Relaxed structures: Sr2OBr2

In Sr2OBr2, every Br atom was replaced by Cl or I. Each began in the structure of Sr2OBr2, and the atoms and the lattice relaxed within its symmetry.

Sr2OBr2 (Cmmm), unstable to distortion according to a learned potential, relaxed in r2SCAN (VASP):
{"group": "Cmmm", "cell": {"a": 5.5, "b": 13.624, "c": 3.568}, "sites": [["Br", "4i", 0, 0.1678, 0], ["O", "2b", 0, 0.5, 0], ["Sr", "4j", 0, 0.3785, 0.5]]}

Sr2OBr2 (Cmmm), unstable to distortion according to a learned potential, relaxed in WC (SIESTA):
{"group": "Cmmm", "cell": {"a": 5.412, "b": 13.33, "c": 3.516}, "sites": [["Br", "4i", 0, 0.1668, 0], ["O", "2b", 0, 0.5, 0], ["Sr", "4j", 0, 0.3769, 0.5]]}

Sr2OCl2 (Cmmm), unstable to distortion according to a learned potential, relaxed in PBE (VASP):
{"group": "Cmmm", "cell": {"a": 5.096, "b": 13.855, "c": 3.496}, "sites": [["Cl", "4i", 0, 0.1734, 0], ["O", "2b", 0, 0.5, 0], ["Sr", "4j", 0, 0.3787, 0.5]]}

Sr2OCl2 (Cmmm), unstable to distortion according to a learned potential, relaxed in WC (SIESTA):
{"group": "Cmmm", "cell": {"a": 4.989, "b": 13.411, "c": 3.427}, "sites": [["Cl", "4i", 0, 0.1732, 0], ["O", "2b", 0, 0.5, 0], ["Sr", "4j", 0, 0.3763, 0.5]]}

Sr2OI2 (Cmmm), unstable to distortion according to a learned potential, relaxed in r2SCAN (VASP):
{"group": "Cmmm", "cell": {"a": 6.102, "b": 13.677, "c": 3.728}, "sites": [["I", "4i", 0, 0.1599, 0], ["O", "2b", 0, 0.5, 0], ["Sr", "4j", 0, 0.3804, 0.5]]}

Sr2OI2 (Cmmm), unstable to distortion according to a learned potential, relaxed in WC (SIESTA):
{"group": "Cmmm", "cell": {"a": 5.962, "b": 13.35, "c": 3.666}, "sites": [["I", "4i", 0, 0.1574, 0], ["O", "2b", 0, 0.5, 0], ["Sr", "4j", 0, 0.3786, 0.5]]}

Sr2OCl2 (Cmmm), held on the lattice of Sr2OBr2, relaxed in r2SCAN (VASP):
{"group": "Cmmm", "cell": {"a": 5.5, "b": 13.625, "c": 3.568}, "sites": [["Cl", "4i", 0, 0.1784, 0], ["O", "2b", 0, 0.5, 0], ["Sr", "4j", 0, 0.3761, 0.5]]}

Sr2OCl2 (Cmmm), held on the lattice of Sr2OBr2, relaxed in PBE (VASP):
{"group": "Cmmm", "cell": {"a": 5.565, "b": 13.753, "c": 3.587}, "sites": [["Cl", "4i", 0, 0.18, 0], ["O", "2b", 0, 0.5, 0], ["Sr", "4j", 0, 0.3766, 0.5]]}

Sr2OCl2 (Cmmm), held on the lattice of Sr2OBr2, relaxed in WC (SIESTA):
{"group": "Cmmm", "cell": {"a": 5.414, "b": 13.328, "c": 3.517}, "sites": [["Cl", "4i", 0, 0.1775, 0], ["O", "2b", 0, 0.5, 0], ["Sr", "4j", 0, 0.3749, 0.5]]}
